Relaxed structures: Cr(110) on Sc2Si2O7(110) (thortveitite structure)

The metal film is strained to fit the substrate, and the learned potential PET-MAD placed it. DFT then relaxed the substrate's upper half and the film's two nearest planes, with the rest of the film rigid.

The substrate's slab alone (28 O, 8 Sc and 8 Si atoms), relaxed in r2SCAN+rVV10:
44
Lattice="-0.7182 5.2934 0 -9.3532 0 0 0 0 27.9513" pbc="T T F"
O -9.265 0.569 5.5
O -4.588 0.569 5.5
O -7.572 2.841 5.71
O -2.895 2.841 5.71
Sc -6.718 4.608 6.15
Sc -2.041 4.608 6.15
Si -8.347 1.584 6.372
Si -3.671 1.584 6.372
O -7.261 0.571 7.137
O -2.584 0.571 7.137
O -9.28 2.179 7.575
O -4.604 2.179 7.575
O -6.113 4.307 8.031
O -1.436 4.307 8.031
Si -5.221 3.122 8.72
Si -0.545 3.122 8.72
Sc -6.827 0.227 9.165
Sc -2.151 0.227 9.165
O -6.17 2.132 9.595
O -1.494 2.132 9.595
O -8.7 3.803 9.593
O -4.024 3.803 9.593
O -8.229 0.99 10.573
O -3.552 0.99 10.573
O -6.455 4.669 10.755
O -1.778 4.669 10.755
Sc -7.559 2.896 11.09
Sc -2.883 2.896 11.09
Si -9.148 0.041 11.531
Si -4.472 0.041 11.531
O -8.974 4.152 12.224
O -4.297 4.152 12.224
O -5.008 1.048 12.667
O -0.332 1.048 12.667
O -7.089 2.578 13.106
O -2.413 2.578 13.106
Si -5.976 1.593 13.869
Si -1.3 1.593 13.869
Sc -8.336 3.853 14.092
Sc -3.66 3.853 14.092
O -6.729 0.314 14.514
O -2.052 0.314 14.514
O -5.085 2.618 14.755
O -0.408 2.618 14.755

The strained film alone (32 Cr atoms), relaxed in r2SCAN+rVV10:
32
Lattice="-0.7182 5.2934 0 -9.3532 0 0 0 0 27.9513" pbc="T T F"
Cr -8.449 0.997 16.737
Cr -3.773 0.997 16.737
Cr -6.291 2.321 16.737
Cr -1.614 2.321 16.737
Cr -8.809 3.644 16.737
Cr -4.132 3.644 16.737
Cr -6.65 4.967 16.737
Cr -1.973 4.967 16.737
Cr -7.191 0.336 18.812
Cr -2.514 0.336 18.812
Cr -5.032 1.659 18.812
Cr -0.355 1.659 18.812
Cr -7.55 2.982 18.812
Cr -2.873 2.982 18.812
Cr -5.391 4.306 18.812
Cr -0.714 4.306 18.812
Cr -8.45 0.997 20.891
Cr -3.773 0.998 20.891
Cr -6.291 2.321 20.891
Cr -1.614 2.321 20.891
Cr -8.809 3.644 20.891
Cr -4.132 3.644 20.891
Cr -6.65 4.968 20.891
Cr -1.973 4.968 20.891
Cr -7.191 0.336 22.973
Cr -2.514 0.336 22.974
Cr -5.032 1.659 22.974
Cr -0.355 1.659 22.973
Cr -7.55 2.983 22.974
Cr -2.873 2.983 22.973
Cr -5.391 4.306 22.973
Cr -0.714 4.306 22.974
